Relaxed structures: InSn11O6F6Br6

A second In atom was put on Sn sites at different distances from the first, in In-doped Sn2OFBr. All runs used one cell of 30 atoms, in which the atoms and the lattice relaxed.

InSn11O6F6Br6 (P1), spin-polarized, relaxed in PBEsol:
30
Lattice="-5.6339 0.0002 5.6662 2.8208 -6.1568 5.6698 2.8195 6.1556 5.669" pbc="T T T"
F -1.395 -0.014 2.811
Br 0.014 -3.077 4.359
Sn -0.022 1.275 4.458
O -4.239 -0.019 5.664
O -1.408 -0.023 5.661
O 1.408 0.003 5.663
Sn 0.01 -4.902 6.913
Sn -0.004 -1.244 6.885
In -2.819 1.213 6.934
Sn 2.817 1.263 6.888
Sn 2.819 4.926 6.91
Br 2.874 -3.109 6.998
Br -0.053 2.995 7.001
F -4.211 0.011 8.453
F -1.445 0.035 8.477
F 1.418 -0.005 8.517
F 4.206 0.007 8.524
Br -2.825 2.993 9.97
Sn -2.797 -4.889 10.121
Br 0.004 -3.075 10.061
Sn -2.808 -1.224 10.088
Sn 2.828 -1.217 10.085
Sn 0.015 1.274 10.109
Sn -0.006 4.919 10.12
O -1.403 0.007 11.329
O 1.428 0.013 11.339
O 4.235 0.008 11.344
Sn 0.011 -1.243 12.563
Br 0.003 3.064 12.654
F 1.443 0.019 14.179

InSn5O3F3Br3 (P1), close pair, relaxed in PBEsol:
30
Lattice="-5.7286 0.2473 5.6658 2.9331 -6.1699 5.4638 2.7554 6.4284 5.8322" pbc="T T T"
F -0.736 0.144 2.801
Sn 0.022 1.466 4.393
O -1.328 0.119 5.598
O 1.413 0.155 5.61
O -4.374 0.333 5.85
In -2.68 1.254 6.744
Br 2.879 -2.929 6.847
Sn -0.011 -1.064 6.871
Sn 2.797 1.44 6.876
Sn 2.76 5.191 6.987
Br -0.66 3.048 7.193
F -1.353 0.159 8.294
F 4.009 0.121 8.416
F 1.34 0.19 8.477
F -3.736 0.974 8.563
Sn -2.703 -4.626 9.979
In 0 5.179 10.034
Br -0.083 -3.099 10.079
Sn 2.742 -0.971 10.058
Sn -2.896 -0.773 10.082
Br 2.815 3.217 10.125
Sn 0.004 1.648 10.163
Br -3.019 3.708 10.157
O 4.195 0.176 11.319
O -1.523 0.443 11.297
O 1.381 0.353 11.313
Sn 2.86 1.549 12.455
Sn -0.134 -0.792 12.68
Br -0.068 3.337 12.67
F 1 0.491 14.162

InSn5O3F3Br3 (P1), middle pair, relaxed in PBEsol:
30
Lattice="-5.5869 -0.0021 5.7089 2.8001 -6.1968 5.7168 2.9102 6.3419 5.8217" pbc="T T T"
F -1.45 -0.069 2.812
Br 0.065 -3.047 4.503
Sn 0.041 1.343 4.607
O -4.232 -0.125 5.575
O -1.445 -0.021 5.671
O 1.35 0.141 5.907
In -2.948 1.097 6.802
Sn 2.834 1.393 6.924
Sn 0.064 -4.918 6.987
Sn 2.908 5.066 7.049
Sn -0.037 -1.03 7.076
Br -0.029 3.125 7.06
Br 3.311 -3.433 7.227
F -1.49 0.506 8.249
F -4.14 -0.008 8.29
F 1.341 0.031 8.822
F 4.315 0.109 8.786
Sn -2.829 -4.971 10.124
In -2.696 -1.31 10.114
Br -2.745 3.076 10.19
Sn 0.176 5.039 10.218
Sn 2.869 -1.068 10.321
Br 0.116 -3.318 10.379
Sn 0.137 1.478 10.355
O 4.308 0.143 11.541
O -1.215 0.247 11.575
O 1.566 0.215 11.58
Sn 0.098 -0.992 12.79
Br 0.133 3.25 12.837
F 1.477 0.195 14.34

InSn5O3F3Br3 (P1), far pair, relaxed in PBEsol:
30
Lattice="-5.6097 0.0212 5.723 2.7906 -6.3217 5.6861 2.7941 6.367 5.7347" pbc="T T T"
F -1.277 -0.016 3.008
Br 0.099 -3.217 4.462
Sn -0.106 1.329 4.472
O -4.161 -0.075 5.728
O -1.412 -0.029 5.746
O 1.386 0.01 5.682
Sn 0.063 -5.011 6.858
In -2.815 1.168 6.902
Sn 2.727 1.35 6.932
Sn 2.77 5.109 6.883
Sn 0.023 -1.151 6.996
Br 3.326 -3.588 7.141
Br -0.628 2.811 7.21
F 1.267 0.161 8.441
F -1.51 0.081 8.451
F -4.004 0.157 8.541
Br -0.049 -3.492 10.141
In 2.697 -1.344 10.061
Sn -2.794 -1.06 10.116
Sn -2.796 -5.04 10.171
Br -2.838 3.316 10.171
Sn 0.019 5.092 10.21
Sn 0.023 1.513 10.303
O -1.476 0.207 11.342
O 4.25 0.088 11.471
O 1.317 0.266 11.533
Sn -0.02 -1.006 12.686
Br -0.021 3.246 12.791
F -1.429 0.178 14.092
F 1.384 -0.034 14.338

Sn2OFBr (P1), relaxed in PBEsol:
30
Lattice="-5.6427 -0.0011 5.6779 2.8294 -6.1535 5.6871 2.8292 6.1512 5.6846" pbc="T T T"
F -1.413 0 2.84
F 1.413 -0.002 2.842
Br 0.005 -3.075 4.369
Sn 0.006 1.247 4.449
O -4.231 -0.001 5.679
O -1.408 -0.002 5.681
O 1.417 0 5.684
Sn 0.005 -4.907 6.921
Sn 0.004 -1.249 6.916
Sn -2.819 1.245 6.916
Sn 2.828 1.245 6.922
Sn 2.829 4.903 6.918
Br 2.83 -3.074 7.002
Br 0.006 3.071 6.998
F -1.406 0.001 8.522
F 1.424 -0.005 8.528
Br -2.814 3.071 10.048
Sn -2.813 -4.907 10.131
Br 0.01 -3.076 10.052
Sn -2.812 -1.249 10.128
Sn 2.835 -1.248 10.133
Sn 0.012 1.246 10.134
Sn 0.011 4.904 10.128
O -1.401 -0.004 11.366
O 1.423 -0.002 11.369
O 4.247 -0.002 11.371
Sn 0.01 -1.25 12.601
Br 0.011 3.073 12.681
F -1.397 -0.002 14.208
F 1.427 -0.003 14.21
